Relaxed structures: Ia-3 Lu2O3(110) on R-3c NdAlO3(11-20)

1 cell of Lu2O3(110) on 2 of NdAlO3(11-20), with [1-11] along [1-102]; the film is strained by +3.8% and +2.7% in the plane and −2.5% along its normal. The learned potential PET-MAD placed the film on the substrate, for up to three pairs of terminations. DFT then relaxed up to 6 Å on each side of the interface, with the rest of the substrate held and the rest of the film rigid, and the same atoms of each slab alone.

The interface (28 Al, 40 Lu, 28 Nd and 144 O atoms), relaxed in r2SCAN+rVV10:
240
Lattice="5.1956 7.4897 0 -5.3569 7.4897 0 0 0 50.4" pbc="T T F"
O 1.613 3.714 7.11
O -1.74 7.522 7.112
O 3.536 7.522 7.112
O 1.532 11.204 7.11
Nd -2.7 5.621 8.033
O -0.058 5.619 7.977
Nd 2.576 5.621 8.033
O -0.139 13.109 7.977
Nd -2.741 9.364 8.102
Nd 2.535 9.364 8.102
O -0.021 1.87 8.179
Al 0.165 3.769 8.221
Al -0.289 7.466 8.221
Al 4.988 7.466 8.221
O -0.102 9.36 8.179
Al 0.085 11.259 8.221
O -1.453 3.815 9.254
O -3.949 7.42 9.261
O 1.327 7.42 9.261
O -1.534 11.305 9.254
O 1.147 3.821 9.729
O -1.272 7.41 9.729
O 4.005 7.41 9.729
O 1.067 11.311 9.729
O -2.737 9.362 10.683
O 2.539 9.362 10.683
Nd -0.02 1.873 10.819
Al -2.671 3.734 10.842
Al -2.727 7.5 10.842
Al 2.549 7.5 10.842
Nd -0.101 9.363 10.819
Al -2.752 11.224 10.842
Nd -0.06 5.619 10.856
Nd -0.141 13.108 10.856
O -2.7 5.616 10.988
O 2.576 5.616 10.988
O -1.241 3.617 12.061
O -4.157 7.618 12.063
O 1.12 7.618 12.063
O -1.322 11.107 12.061
O 1.403 3.613 12.338
O -1.525 7.619 12.337
O 3.752 7.619 12.337
O 1.322 11.103 12.338
O -0.061 5.617 13.285
O -0.141 13.107 13.285
Al 0 0 13.536
Al -0.04 3.745 13.536
Nd -2.699 5.617 13.536
Nd 2.578 5.617 13.536
Al -0.081 7.49 13.536
Nd -2.739 9.362 13.536
Nd 2.537 9.362 13.536
Al -0.121 11.235 13.536
O -0.02 1.872 13.787
O -0.101 9.362 13.787
O -1.486 3.921 14.74
O -3.912 7.313 14.74
O 1.365 7.313 14.74
O -1.566 11.411 14.74
O 1.152 3.921 14.99
O -1.273 7.313 14.99
O 4.003 7.313 14.99
O 1.072 11.411 14.99
O -2.739 9.362 15.943
O 2.537 9.362 15.943
Nd -0.02 1.872 16.194
Al -2.678 3.745 16.194
Al 2.598 3.745 16.194
Nd -0.061 5.617 16.194
Al -2.719 7.49 16.194
Al 2.558 7.49 16.194
Nd -0.101 9.362 16.194
Nd -0.141 13.107 16.194
O -2.699 5.617 16.445
O 2.578 5.617 16.445
O -1.233 3.568 17.398
O -4.164 7.666 17.398
O 1.112 7.666 17.398
O -1.314 11.058 17.398
O 1.405 3.568 17.648
O -1.526 7.666 17.648
O 3.75 7.666 17.648
O 1.324 11.058 17.648
O -0.061 5.617 18.602
O -0.141 13.107 18.602
Al 0 0 18.852
Al -0.04 3.745 18.852
Nd -2.699 5.617 18.852
Nd 2.578 5.617 18.852
Al -0.081 7.49 18.852
Nd -2.739 9.362 18.852
Nd 2.537 9.362 18.852
Al -0.121 11.235 18.852
O -0.02 1.872 19.103
O -0.101 9.362 19.103
O -1.547 3.907 19.978
O -3.867 7.338 20.01
O 1.415 7.338 19.995
O -1.625 11.383 19.981
O 1.138 3.872 20.369
O -1.246 7.343 20.395
O 4.041 7.37 20.399
O 1.038 11.361 20.388
O 2.536 9.359 21.315
O -2.707 9.339 21.353
Nd -0.076 9.352 21.436
Nd -0.006 1.884 21.452
Nd -0.049 5.602 21.476
Nd -0.125 13.118 21.502
Al -2.661 3.752 21.581
Al -2.753 7.458 21.573
Al 2.531 7.492 21.562
Al -2.722 11.245 21.563
O -2.742 5.61 21.785
O 2.613 5.634 21.764
O -1.077 3.672 22.446
O 0.971 7.568 22.518
O -1.138 11.137 22.474
O -4.296 7.609 22.572
O 1.596 3.639 23.21
O 1.497 11.09 23.327
O -1.731 7.502 23.368
O 3.55 7.622 23.376
Al -0.165 3.739 23.925
O 0.033 5.571 23.947
Al 0.062 0.117 24.026
Al 0.013 7.448 23.975
Al -0.213 11.157 23.951
O -0.11 13.11 23.979
O 0.002 1.959 24.218
O -0.154 9.291 24.274
Nd 2.613 5.645 24.397
Nd -2.742 9.34 24.541
Nd -2.867 5.66 24.562
Nd 2.484 9.357 24.872
O -1.554 11.257 25.132
O -1.513 3.875 25.154
O 1.176 7.348 25.364
O -4.124 7.551 25.394
O 3.498 5.863 26.726
O 3.964 9.163 26.848
Lu -0.174 7.9 26.926
O -1.303 6.007 27.045
O -1.807 9.301 27.028
O 1.07 9.781 26.961
Lu -0.594 11.317 27.03
Lu -0.681 3.849 27.09
O 0.945 12.789 27.069
Lu -0.234 14.737 27.175
O 1.099 3.923 28.242
O 1.037 7.415 28.535
Lu 2.478 9.153 28.485
Lu 2.475 5.714 28.637
Lu -2.841 5.759 28.612
O -3.851 7.721 28.633
O -1.796 3.696 28.826
Lu -2.897 9.695 28.867
O 3.843 7.409 29.029
O -1.502 11.489 28.954
Lu -0.145 4.113 30.272
O 1.354 9.525 30.309
O 0.885 12.942 30.297
O -1.426 6.024 30.406
Lu -5.084 7.551 30.467
Lu 0.127 7.577 30.498
O -1.475 9.112 30.489
O 1.004 2.23 30.605
O 1.39 5.612 30.613
Lu -0.211 11.056 30.674
O 3.823 7.687 31.905
O -1.343 3.658 31.988
Lu -2.821 5.441 31.999
O -1.837 11.492 32.114
Lu -2.84 9.452 32.215
Lu 2.437 9.453 32.217
O -3.847 7.411 32.318
Lu 2.5 5.974 32.433
O 1.02 7.758 32.446
O 1.049 11.212 32.527
Lu -0.114 0.36 33.767
O -1.717 5.785 33.816
O -1.318 9.192 33.807
O 1.147 2.301 33.929
Lu -0.462 3.829 33.983
O 1.099 5.383 34.035
Lu -0.594 11.327 33.977
O 3.997 5.953 34.149
Lu -0.172 7.318 34.201
O 3.512 9.374 34.15
O 1.032 11.432 35.432
O -4.248 7.408 35.513
Lu -2.802 9.178 35.522
Lu -2.798 5.71 35.746
Lu 2.476 5.709 35.745
O 1.448 7.738 35.657
O -1.856 11.168 35.835
O -1.351 4.008 35.978
Lu 2.397 9.731 35.967
O -1.437 7.473 36.061
O 0.957 5.462 37.343
O -3.916 9.527 37.343
Lu -0.231 11.59 37.289
O 3.852 6.03 37.456
Lu -5.135 7.585 37.51
Lu 0.19 7.579 37.515
O 3.805 9.11 37.562
Lu -0.128 3.566 37.725
O -3.888 5.635 37.676
O 0.914 9.714 37.684
O -1.444 7.671 38.964
Lu 2.463 5.436 39.079
O -1.412 11.161 39.058
O -1.761 4.01 39.201
Lu -2.843 9.458 39.27
Lu 2.445 9.464 39.287
O 1.454 7.41 39.371
Lu -2.77 5.996 39.478
O -4.269 7.754 39.545
O 1.105 3.719 39.62
O 3.616 5.795 40.888
Lu -0.127 7.85 40.88
O 3.963 9.194 40.941
O 1.059 9.77 40.972
Lu -0.515 11.318 41.109
Lu -0.532 3.83 41.209
O -1.754 9.39 41.188
O 1.052 12.912 41.183
O -1.302 5.965 41.262
Lu -0.176 14.869 41.493
O 1.164 3.885 42.517
O 1.114 7.368 42.525
Lu 2.53 9.093 42.564
Lu -2.767 5.708 42.701
Lu 2.564 5.737 42.724
O -3.607 7.739 42.843
O -2.112 3.692 42.866
Lu -2.867 9.83 42.876
O 3.786 7.459 43.133
O -1.45 11.427 43.05

The strained slab of Ia-3 Lu2O3(110) alone (40 Lu and 60 O atoms), relaxed in r2SCAN+rVV10:
100
Lattice="5.1956 7.4897 0 -5.3569 7.4897 0 0 0 30.24" pbc="T T F"
O 3.578 5.66 6.989
O -0.945 1.751 7.086
Lu -0.257 7.955 7.135
O 0.987 9.71 7.166
Lu -0.541 3.828 7.291
O -1.122 5.938 7.253
O -1.705 9.378 7.348
Lu -0.539 11.356 7.295
O 0.897 12.871 7.411
Lu -0.334 14.706 7.442
O 1.119 3.914 8.508
Lu 2.5 9.19 8.556
O 1.056 7.405 8.666
Lu 2.487 5.678 8.831
Lu -2.777 5.774 8.78
O -3.818 7.737 8.813
O -1.731 3.707 8.96
Lu -2.865 9.695 9.101
O 3.86 7.39 9.19
O -1.445 11.493 9.198
Lu -0.11 4.118 10.467
O 1.443 9.517 10.46
O 0.956 12.943 10.498
O -1.366 6.023 10.602
Lu -5.029 7.544 10.666
Lu 0.199 7.577 10.672
O -1.414 9.098 10.697
O 1.042 2.218 10.828
O 1.435 5.613 10.813
Lu -0.14 11.046 10.871
O 3.879 7.681 12.097
O -1.288 3.652 12.181
Lu -2.765 5.435 12.191
O -1.782 11.486 12.306
Lu -2.784 9.446 12.407
Lu 2.492 9.447 12.409
O -3.791 7.405 12.51
Lu 2.555 5.968 12.625
O 1.076 7.752 12.638
O 1.105 11.205 12.719
Lu -0.058 0.354 13.959
O -1.661 5.779 14.008
O -1.262 9.186 13.999
O 1.203 2.295 14.121
Lu -0.406 3.823 14.175
O 1.155 5.377 14.227
Lu -0.538 11.321 14.169
O 4.052 5.946 14.341
O 3.567 9.368 14.342
Lu -0.117 7.312 14.393
O 1.088 11.426 15.624
O -4.192 7.402 15.705
Lu -2.747 9.172 15.714
O 1.504 7.731 15.849
Lu -2.743 5.704 15.938
Lu 2.531 5.703 15.937
O -1.801 11.162 16.027
O -1.295 4.002 16.17
Lu 2.453 9.725 16.159
O -1.381 7.467 16.253
O 1.012 5.455 17.535
O -3.86 9.521 17.535
Lu -0.176 11.584 17.481
O 3.907 6.024 17.648
Lu -5.079 7.579 17.702
Lu 0.246 7.573 17.707
O 3.861 9.104 17.755
Lu -0.072 3.56 17.917
O -3.833 5.628 17.867
O 0.969 9.708 17.876
O -1.389 7.665 19.156
Lu 2.519 5.43 19.271
O -1.356 11.155 19.25
O -1.705 4.004 19.393
Lu -2.788 9.452 19.462
Lu 2.501 9.458 19.479
O 1.51 7.404 19.563
Lu -2.715 5.99 19.67
O -4.213 7.748 19.737
O 1.161 3.713 19.813
O -1.176 1.698 21.133
O 3.672 5.789 21.08
Lu -0.071 7.844 21.072
O 1.115 9.764 21.164
Lu -0.459 11.311 21.301
Lu -0.477 3.824 21.401
O -1.698 9.384 21.38
O 1.108 12.906 21.375
O -1.246 5.959 21.454
Lu -0.12 14.863 21.685
O 1.22 3.879 22.709
O 1.17 7.362 22.717
Lu 2.586 9.087 22.756
Lu -2.711 5.702 22.893
Lu 2.62 5.731 22.916
O -3.551 7.733 23.035
O -2.057 3.686 23.058
Lu -2.812 9.824 23.067
O -1.394 11.421 23.242
O 3.842 7.452 23.325

The interface (28 Al, 40 Lu, 28 Nd and 144 O atoms), relaxed in r2SCAN+rVV10:
240
Lattice="5.1956 7.4897 0 -5.3569 7.4897 0 0 0 50.4" pbc="T T F"
O 1.613 3.714 7.185
O -1.74 7.522 7.188
O 3.536 7.522 7.188
O 1.532 11.204 7.185
Nd -2.7 5.621 8.108
O -0.058 5.619 8.053
Nd 2.576 5.621 8.108
O -0.139 13.109 8.053
Nd -2.741 9.364 8.177
Nd 2.535 9.364 8.177
O -0.021 1.87 8.254
Al 0.165 3.769 8.296
Al -0.289 7.466 8.296
Al 4.988 7.466 8.296
O -0.102 9.36 8.254
Al 0.085 11.259 8.296
O -1.453 3.815 9.329
O -3.949 7.42 9.337
O 1.327 7.42 9.337
O -1.534 11.305 9.329
O 1.147 3.821 9.804
O -1.272 7.41 9.804
O 4.005 7.41 9.804
O 1.067 11.311 9.804
O -2.737 9.362 10.759
O 2.539 9.362 10.759
Nd -0.02 1.873 10.895
Al -2.671 3.734 10.917
Nd -0.06 5.619 10.931
Al -2.727 7.5 10.918
Al 2.549 7.5 10.918
Nd -0.101 9.363 10.895
Al -2.752 11.224 10.917
Nd -0.141 13.108 10.931
O -2.7 5.616 11.063
O 2.576 5.616 11.063
O -1.241 3.617 12.136
O -4.157 7.618 12.138
O 1.12 7.618 12.138
O -1.322 11.107 12.136
O 1.403 3.613 12.413
O -1.525 7.619 12.413
O 3.752 7.619 12.413
O 1.322 11.103 12.413
O -0.061 5.617 13.361
O -0.141 13.107 13.361
Al 0 0 13.611
Al -0.04 3.745 13.611
Nd -2.699 5.617 13.611
Nd 2.578 5.617 13.611
Al -0.081 7.49 13.611
Nd -2.739 9.362 13.611
Nd 2.537 9.362 13.611
Al -0.121 11.235 13.611
O -0.02 1.872 13.862
O -0.101 9.362 13.862
O -1.486 3.921 14.815
O -3.912 7.313 14.815
O 1.365 7.313 14.815
O -1.566 11.411 14.815
O 1.152 3.921 15.066
O -1.273 7.313 15.066
O 4.003 7.313 15.066
O 1.072 11.411 15.066
O -2.739 9.362 16.019
O 2.537 9.362 16.019
Nd -0.02 1.872 16.269
Al -2.678 3.745 16.269
Al 2.598 3.745 16.269
Nd -0.061 5.617 16.269
Al -2.719 7.49 16.269
Al 2.558 7.49 16.269
Nd -0.101 9.362 16.269
Nd -0.141 13.107 16.269
O -2.699 5.617 16.52
O 2.578 5.617 16.52
O -1.233 3.568 17.473
O -4.164 7.666 17.473
O 1.112 7.666 17.473
O -1.314 11.058 17.473
O 1.405 3.568 17.724
O -1.526 7.666 17.724
O 3.75 7.666 17.724
O 1.324 11.058 17.724
O -0.061 5.617 18.677
O -0.141 13.107 18.677
Al 0 0 18.928
Al -0.04 3.745 18.928
Nd -2.699 5.617 18.928
Nd 2.578 5.617 18.928
Al -0.081 7.49 18.928
Nd -2.739 9.362 18.928
Nd 2.537 9.362 18.928
Al -0.121 11.235 18.928
O -0.02 1.872 19.178
O -0.101 9.362 19.178
O -1.527 3.901 20.088
O -3.874 7.325 20.095
O 1.423 7.319 20.056
O -1.616 11.393 20.071
O 1.134 3.9 20.441
O -1.251 7.35 20.446
O 4.042 7.376 20.463
O 1.036 11.393 20.459
O -2.747 9.367 21.38
O 2.482 9.364 21.36
Nd -0.007 1.877 21.514
Nd -0.097 9.356 21.534
Nd -0.099 5.587 21.555
Al -2.735 7.487 21.648
Al 2.539 7.504 21.624
Al -2.734 11.247 21.626
Al 2.522 11.224 21.648
Nd -0.139 13.131 21.595
O -2.691 5.612 21.864
O 2.656 5.646 21.869
O 0.979 7.527 22.546
O -1.133 3.557 22.632
O -1.18 11.148 22.598
O -4.282 7.625 22.651
O 1.535 3.69 23.256
O -1.678 7.624 23.287
O 1.452 11.172 23.329
O 3.641 7.75 23.376
O -0.238 5.601 23.986
Al 0.021 7.467 24
Al -0.159 3.74 24.088
Al -5.233 7.645 24.132
Al -0.216 11.188 24.065
O -0.256 13.175 24.147
O -0.027 9.322 24.275
Nd 2.59 5.521 24.379
Nd -2.757 5.51 24.474
O 0.226 2 24.619
Nd -2.615 9.256 24.707
Nd 2.447 9.281 24.89
O 1.288 7.199 25.226
O -1.502 11.177 25.295
O -1.44 3.769 25.41
O -3.931 7.377 25.392
O 1.265 12.234 26.596
O 1.25 9.128 26.829
O 0.851 4.984 26.874
O 4.037 8.45 26.904
O -1.512 8.739 26.936
Lu -0.088 14.03 26.889
Lu -0.105 3.038 26.981
Lu 0.193 7.14 27.129
Lu -0.249 10.654 27.103
O -1.393 12.543 27.491
O 1.523 2.732 28.437
Lu 2.565 8.975 28.485
O -1.368 3.343 28.637
Lu -2.968 4.92 28.648
Lu 2.206 4.913 28.605
O -4.172 6.842 28.571
O -1.371 6.472 28.697
O 1.468 7.072 28.813
Lu -2.63 8.372 28.827
O 0.992 10.579 28.927
Lu 0.081 2.74 30.246
O 3.825 8.482 30.223
O -1.487 12.508 30.196
O -1.059 8.828 30.322
Lu -0.047 6.775 30.438
O 0.998 4.757 30.512
Lu -0.113 14.258 30.479
O -3.916 8.559 30.735
Lu -0.108 10.85 30.709
O 1.364 12.612 30.697
O -1.058 3.115 32.044
Lu 2.627 5.178 31.99
O -1.542 6.539 32.044
O 1.353 7.108 32.157
Lu -2.308 8.657 32.216
Lu 2.919 8.662 32.211
O 1.307 10.188 32.263
Lu -2.626 4.644 32.426
O 4.165 6.712 32.377
O -1.585 10.792 32.385
O 1.434 4.735 33.749
O -3.952 8.765 33.666
Lu -0.043 6.519 33.759
O 0.94 12.57 33.874
Lu 0.019 3.041 33.977
Lu -0.062 10.53 33.975
O -1.069 8.489 34.078
O 3.797 8.835 34.206
Lu -0.08 14.542 34.193
O -1.369 4.799 34.287
Lu -2.693 8.928 35.527
O 1.061 6.863 35.577
O 1.46 10.27 35.568
Lu -3.011 4.915 35.737
Lu 2.316 4.907 35.743
O -1.432 10.869 35.689
O 3.877 6.461 35.795
O 1.094 2.962 35.91
O -3.778 7.03 35.91
Lu 2.605 8.396 35.961
O -1.386 5.02 37.193
O -1.471 8.486 37.273
Lu -0.025 10.255 37.283
O 4.226 8.815 37.417
Lu -0.021 6.787 37.507
Lu -0.104 14.277 37.506
O 0.921 12.246 37.595
Lu -0.021 3.319 37.728
O 1.427 5.086 37.738
O 1.341 8.55 37.821
Lu -2.63 5.175 39.069
O 3.713 6.519 39.103
O -1.157 10.635 39.11
O -3.938 7.132 39.233
O 1.387 2.699 39.328
Lu -2.358 8.66 39.262
Lu 2.963 8.672 39.287
O -1.502 3.288 39.438
Lu 2.62 4.623 39.473
O -1.068 6.713 39.483
O 1.29 8.839 40.757
O 1.288 12.243 40.766
Lu -0.174 14.043 40.861
O 0.982 5.049 40.99
Lu -0.117 10.558 41.139
Lu -0.011 2.966 41.197
O 4.173 8.483 41.156
O -1.536 8.829 41.284
Lu -0.034 7.036 41.428
O -1.512 12.324 41.45
Lu 2.433 9.031 42.548
O -1.548 3.387 42.558
O -4.248 6.866 42.642
Lu -3.019 4.904 42.698
Lu 2.184 4.934 42.682
O 1.637 2.823 42.758
O -1.53 6.554 42.858
O 1.719 6.995 42.921
Lu -2.806 8.309 42.865
O 0.949 10.556 43.004

The strained slab of Ia-3 Lu2O3(110) alone (40 Lu and 60 O atoms), relaxed in r2SCAN+rVV10:
100
Lattice="5.1956 7.4897 0 -5.3569 7.4897 0 0 0 30.24" pbc="T T F"
O 1.308 8.895 6.993
O 1.326 12.393 7.063
Lu -0.095 13.969 7.234
O -0.734 1.074 7.32
O 0.681 5.148 7.265
Lu 0.067 3.128 7.409
Lu 0.056 10.575 7.386
Lu 0.084 7.23 7.55
O -1.348 8.94 7.58
O -1.385 12.419 7.598
Lu 2.695 8.961 8.628
O 1.545 2.875 8.812
O -1.311 3.414 8.91
Lu 2.266 5.013 8.897
O -4.177 6.91 8.903
Lu -2.917 5.011 8.991
O -1.374 6.575 9.114
O 1.512 7.134 9.139
Lu -2.59 8.474 9.213
O 1.104 10.545 9.201
O 3.841 8.558 10.524
O -1.451 12.601 10.455
Lu 0.089 2.822 10.583
O -1.018 8.904 10.71
O 1.045 4.839 10.836
Lu 0.013 6.862 10.788
Lu -0.079 14.352 10.806
Lu -0.062 10.898 11.001
O 1.377 12.657 11.017
O -3.905 8.659 11.085
Lu 2.658 5.258 12.313
O -1.026 3.195 12.367
O -1.51 6.619 12.367
O 1.385 7.188 12.48
Lu -2.277 8.737 12.539
Lu 2.95 8.743 12.534
O 1.338 10.268 12.587
Lu -2.595 4.724 12.749
O 4.197 6.792 12.7
O -1.553 10.872 12.708
O -3.92 8.845 13.989
O 1.466 4.816 14.072
Lu -0.011 6.599 14.082
O 0.972 12.65 14.197
Lu 0.05 3.121 14.3
Lu -0.03 10.61 14.298
O -1.037 8.569 14.401
O 3.829 8.915 14.53
Lu -0.048 14.622 14.516
O -1.337 4.88 14.611
O 1.092 6.943 15.9
Lu -2.661 9.008 15.85
O 1.492 10.35 15.891
O -1.401 10.949 16.012
Lu -2.98 4.995 16.06
Lu 2.348 4.987 16.066
O 3.909 6.541 16.118
O 1.125 3.042 16.233
O -3.747 7.11 16.233
Lu 2.637 8.476 16.284
O -1.354 5.1 17.516
O -1.439 8.566 17.597
Lu 0.007 10.335 17.606
O -0.938 1.405 17.741
Lu 0.011 6.867 17.83
Lu -0.072 14.357 17.829
O 0.953 12.326 17.918
Lu 0.011 3.399 18.051
O 1.458 5.166 18.061
O 1.373 8.63 18.144
Lu -2.598 5.255 19.392
O 3.745 6.599 19.426
O -1.125 10.715 19.434
O -3.906 7.212 19.556
Lu -2.327 8.74 19.585
Lu 2.994 8.752 19.61
O 1.419 2.779 19.651
O -1.47 3.368 19.761
Lu 2.651 4.704 19.796
O -1.036 6.793 19.807
O 1.322 8.919 21.08
O 1.32 12.324 21.089
Lu -0.142 14.123 21.184
O 1.014 5.129 21.313
Lu 0.021 3.046 21.52
O 4.205 8.563 21.48
Lu -0.085 10.638 21.462
O -1.504 8.909 21.608
Lu -0.003 7.116 21.752
O -1.48 12.404 21.773
O -1.516 3.467 22.881
Lu 2.464 9.111 22.871
Lu -2.987 4.984 23.021
Lu 2.216 5.014 23.005
O -4.217 6.947 22.965
O 1.668 2.903 23.081
O -1.498 6.634 23.181
O 1.751 7.075 23.244
Lu -2.775 8.389 23.188
O 0.981 10.636 23.327
